Relaxed structures: Cmce BaB2Se6(001) on Fm-3m CaS(100)

3 cells of BaB2Se6(001) on 8 of CaS(100), with [100] along [010]; the film is strained by +0.8% and −1.5% in the plane and +0.5% along its normal. The learned potential PET-MAD placed the film on the substrate, for up to three pairs of terminations. DFT then relaxed up to 6 Å on each side of the interface, with the rest of the substrate held and the rest of the film rigid, and the same atoms of each slab alone.

The interface (24 B, 12 Ba, 56 Ca, 56 S and 72 Se atoms), relaxed in r2SCAN+rVV10:
220
Lattice="-8.0386 8.0386 0 -4.0193 -12.0579 0 0 0 51.84" pbc="T T F"
S -6.026 -6.031 6.742
S -10.045 -2.012 6.742
S -6.026 -2.012 6.742
S -2.006 -2.012 6.742
S -10.045 2.008 6.742
S -6.026 2.008 6.742
S -2.007 2.008 6.742
S -6.026 6.027 6.742
Ca -4.016 -8.041 6.824
Ca -8.035 -4.022 6.824
Ca -4.016 -4.022 6.824
Ca -8.035 -0.003 6.824
Ca -4.016 -0.003 6.824
Ca -8.035 4.017 6.824
Ca -4.016 4.017 6.824
Ca -8.035 8.036 6.824
S -4.019 -8.039 9.617
Ca -6.027 -6.03 9.582
S -8.038 -4.02 9.617
S -4.019 -4.02 9.617
Ca -10.046 -2.01 9.582
Ca -6.027 -2.01 9.582
Ca -2.007 -2.01 9.582
S -8.038 -0.001 9.617
S -4.019 -0.001 9.617
S 0 -0.001 9.617
Ca -10.046 2.009 9.582
Ca -6.027 2.009 9.582
Ca -2.007 2.009 9.582
S -8.038 4.019 9.617
S -4.019 4.019 9.617
Ca -6.027 6.028 9.582
Ca -4.019 -8.039 12.44
S -6.029 -6.029 12.44
S -2.01 -6.029 12.44
Ca -8.039 -4.019 12.44
Ca -4.019 -4.019 12.44
S -10.048 -2.01 12.44
S -6.029 -2.01 12.44
S -2.01 -2.01 12.44
Ca -8.039 0 12.44
Ca -4.019 0 12.44
Ca 0 0 12.44
S -6.029 2.01 12.44
S -2.01 2.01 12.44
Ca -8.039 4.019 12.44
Ca -4.019 4.019 12.44
S -6.029 6.029 12.44
S -4.019 -8.039 15.282
Ca -6.029 -6.029 15.282
Ca -2.01 -6.029 15.282
S -8.039 -4.019 15.282
S -4.019 -4.019 15.282
Ca -10.048 -2.01 15.282
Ca -6.029 -2.01 15.282
Ca -2.01 -2.01 15.282
S -8.039 0 15.282
S -4.019 0 15.282
S 0 0 15.282
Ca -6.029 2.01 15.282
Ca -2.01 2.01 15.282
S -8.039 4.019 15.282
S -4.019 4.019 15.282
Ca -6.029 6.029 15.282
Ca -4.019 -8.039 18.124
S -6.029 -6.029 18.124
S -2.01 -6.029 18.124
Ca -8.039 -4.019 18.124
Ca -4.019 -4.019 18.124
S -10.048 -2.01 18.124
S -6.029 -2.01 18.124
S -2.01 -2.01 18.124
Ca -8.039 0 18.124
Ca -4.019 0 18.124
Ca 0 0 18.124
S -6.029 2.01 18.124
S -2.01 2.01 18.124
Ca -8.039 4.019 18.124
Ca -4.019 4.019 18.124
S -6.029 6.029 18.124
S -4.025 -8.038 20.934
S -8.026 -0.007 20.937
Ca -10.047 2.004 20.948
S -8.042 4.024 20.939
Ca -10.049 -6.027 20.959
Ca -6.027 -6.026 20.972
S -8.034 -4.021 20.963
S -4.019 -4.017 20.98
Ca -10.048 -2.011 20.953
Ca -6.024 -2.014 20.996
Ca -2.017 -2.008 20.994
S -4.021 -0.002 20.987
S -0.006 -0.004 20.958
Ca -6.03 2.007 20.961
Ca -2.012 2.009 20.974
S -4.022 4.019 20.952
Ca -4.01 -8.045 23.709
Ca -12.051 -4.01 23.748
S -10.052 -1.992 23.748
Ca -8.044 -0.004 23.715
S -10.016 1.972 23.738
Ca -8.044 4.007 23.704
Ca -4.028 4.025 23.732
S -6.018 -10.023 23.811
S -6.029 -6.044 23.815
Ca -8.057 -4.016 23.763
Ca -4.001 -4.048 23.799
Ca -4.027 0.024 23.81
S -6.057 2.028 23.795
S -6.039 6.017 23.784
S -6.045 -2.012 23.887
S -1.996 -2.019 23.877
Se -2.934 -4.955 26.849
Se -9.546 -3.717 26.812
Se -4.125 1.55 26.782
Se -7.45 1.582 26.985
Se -2.908 -8.265 27.073
Se -5.679 5.091 27.053
Se -6.099 -5.185 27.198
Se -4.281 -1.61 27.236
Se -0.71 0.225 27.174
B -5.721 1.901 28.043
B -2.566 -6.546 28.115
B -9.278 -5.268 28.131
B -11.05 -3.39 28.182
B -3.864 0.116 28.23
B -4.407 -4.737 28.256
Ba -6.144 -8.38 28.428
Ba -7.476 -1.676 28.413
Ba -8.868 5.067 28.457
Se -8.77 1.574 28.988
Se -5.604 3.696 28.991
Se -7.505 -5.195 29.114
Se -10.976 -1.559 29.056
Se -2.052 0.203 29.145
Se -4.352 -2.943 29.204
Se -10.651 -4.81 29.65
Se -5.333 0.577 29.626
Se -3.92 -6.188 29.668
Se -6.731 -8.932 31.859
Se -1.372 -3.573 31.859
Se -8.071 -2.233 31.859
Se -3.552 -9.05 32.337
Se -6.878 -5.71 32.328
Se -4.892 -2.352 32.337
Se -1.519 -0.351 32.328
Se -8.218 0.989 32.328
Se -6.232 4.347 32.337
B -5.305 -9.294 33.324
B -7.121 -7.479 33.294
Ba -3.538 -5.706 33.306
Ba -10.237 -4.366 33.306
B -6.645 -2.595 33.324
B -1.762 -2.12 33.294
B -8.461 -0.78 33.294
Ba -4.878 0.993 33.306
B -7.985 4.104 33.324
Se -6.889 -4.365 34.288
Se -3.519 -2.357 34.273
Se -10.217 -1.017 34.273
Se -1.53 0.994 34.288
Se -8.229 2.333 34.288
Se -4.858 4.342 34.273
Se -5.699 -7.842 34.762
Se -7.039 -1.143 34.762
Se -8.379 5.556 34.762
Se -3.022 -5.169 37.025
Se -9.72 -3.83 37.025
Se -4.361 1.53 37.025
Se -2.858 -8.385 37.501
Se -6.204 -5.022 37.514
Se -4.198 -1.687 37.501
Se -0.845 0.337 37.514
Se -7.544 1.677 37.514
Se -5.537 5.012 37.501
Ba -6.223 -8.382 38.469
B -2.624 -6.615 38.467
B -9.323 -5.275 38.467
B -4.443 -4.798 38.492
B -11.142 -3.458 38.492
Ba -7.563 -1.683 38.469
B -3.964 0.084 38.467
B -5.783 1.901 38.492
Ba -8.903 5.016 38.469
Se -7.571 -5.023 39.456
Se -4.188 -3.033 39.462
Se -10.887 -1.693 39.462
Se -2.212 0.336 39.456
Se -8.911 1.676 39.456
Se -5.528 3.666 39.462
Se -4.059 -6.254 39.925
Se -10.758 -4.914 39.925
Se -5.399 0.445 39.925
Se -6.58 -8.776 42.172
Se -1.221 -3.417 42.172
Se -7.919 -2.077 42.172
Se -3.433 -9.199 42.78
Se -7.005 -5.633 42.776
Se -4.773 -2.5 42.78
Se -1.646 -0.274 42.776
Se -8.345 1.066 42.776
Se -6.112 4.199 42.78
Ba -3.499 -5.692 43.301
Ba -10.198 -4.352 43.301
Ba -4.838 1.007 43.301
B -5.24 -9.242 43.707
B -7.042 -7.437 43.706
B -6.58 -2.544 43.707
B -1.683 -2.078 43.706
B -8.382 -0.738 43.706
B -7.919 4.155 43.707
Se -7.058 -4.242 44.702
Se -3.381 -2.565 44.706
Se -10.08 -1.225 44.706
Se -1.699 1.117 44.702
Se -8.398 2.457 44.702
Se -4.721 4.134 44.706
Se -5.537 -7.733 45.075
Se -6.877 -1.034 45.075
Se -8.217 5.664 45.075

The strained slab of Cmce BaB2Se6(001) alone (24 B, 12 Ba and 72 Se atoms), relaxed in r2SCAN+rVV10:
108
Lattice="-8.0386 8.0386 0 -4.0193 -12.0579 0 0 0 32" pbc="T T F"
Se -2.868 -5.061 6.846
Se -9.567 -3.721 6.847
Se -4.209 1.639 6.847
Se -3.027 -8.271 7.201
Se -6.079 -5.218 7.201
Se -4.367 -1.571 7.201
Se -0.721 0.141 7.2
Se -7.42 1.48 7.199
Se -5.707 5.127 7.201
B -2.576 -6.568 8.215
B -9.276 -5.228 8.216
B -4.376 -4.768 8.214
B -11.075 -3.428 8.215
B -3.917 0.132 8.216
B -5.717 1.931 8.215
Ba -6.184 -8.374 8.575
Ba -7.524 -1.675 8.575
Ba -8.864 5.023 8.575
Se -7.465 -5.17 9.134
Se -4.321 -2.957 9.134
Se -11.02 -1.617 9.134
Se -2.106 0.189 9.134
Se -8.803 1.529 9.134
Se -5.661 3.742 9.135
Se -3.942 -6.133 9.741
Se -10.642 -4.793 9.742
Se -5.283 0.567 9.742
Se -6.743 -8.928 11.964
Se -1.384 -3.569 11.964
Se -8.082 -2.23 11.964
Se -3.564 -9.047 12.442
Se -6.889 -5.707 12.433
Se -4.904 -2.348 12.442
Se -1.53 -0.348 12.433
Se -8.229 0.992 12.433
Se -6.243 4.351 12.442
B -5.317 -9.29 13.429
B -7.133 -7.475 13.398
Ba -3.549 -5.703 13.41
Ba -10.248 -4.363 13.41
B -6.657 -2.591 13.429
B -1.774 -2.116 13.398
B -8.472 -0.777 13.398
Ba -4.889 0.996 13.41
B -7.996 4.107 13.429
Se -6.901 -4.362 14.393
Se -3.53 -2.354 14.378
Se -10.229 -1.014 14.378
Se -1.542 0.997 14.393
Se -8.24 2.337 14.393
Se -4.87 4.345 14.378
Se -5.711 -7.838 14.867
Se -7.05 -1.139 14.867
Se -8.39 5.559 14.867
Se -3.033 -5.166 17.129
Se -9.732 -3.826 17.129
Se -4.373 1.533 17.129
Se -2.869 -8.382 17.606
Se -6.215 -5.018 17.619
Se -4.209 -1.683 17.606
Se -0.856 0.341 17.619
Se -7.555 1.681 17.619
Se -5.549 5.016 17.606
Ba -6.235 -8.378 18.574
B -2.636 -6.611 18.572
B -9.335 -5.271 18.572
B -4.454 -4.795 18.596
B -11.153 -3.455 18.596
Ba -7.575 -1.68 18.574
B -3.976 0.088 18.572
B -5.794 1.904 18.596
Ba -8.915 5.019 18.574
Se -7.583 -5.02 19.561
Se -4.199 -3.029 19.566
Se -10.898 -1.69 19.566
Se -2.224 0.339 19.561
Se -8.923 1.679 19.561
Se -5.539 3.669 19.566
Se -4.071 -6.25 20.029
Se -10.77 -4.911 20.029
Se -5.41 0.448 20.029
Se -6.591 -8.772 22.277
Se -1.232 -3.413 22.277
Se -7.931 -2.073 22.277
Se -3.444 -9.195 22.885
Se -7.017 -5.629 22.881
Se -4.784 -2.497 22.885
Se -1.658 -0.27 22.881
Se -8.356 1.07 22.881
Se -6.124 4.202 22.885
Ba -3.51 -5.689 23.406
Ba -10.209 -4.349 23.406
Ba -4.85 1.01 23.406
B -5.251 -9.239 23.812
B -7.054 -7.434 23.81
B -6.591 -2.54 23.812
B -1.695 -2.075 23.81
B -8.394 -0.735 23.81
B -7.931 4.159 23.812
Se -7.07 -4.238 24.807
Se -3.393 -2.561 24.811
Se -10.092 -1.221 24.811
Se -1.711 1.121 24.807
Se -8.409 2.46 24.807
Se -4.733 4.138 24.811
Se -5.549 -7.73 25.18
Se -6.889 -1.031 25.18
Se -8.228 5.668 25.18
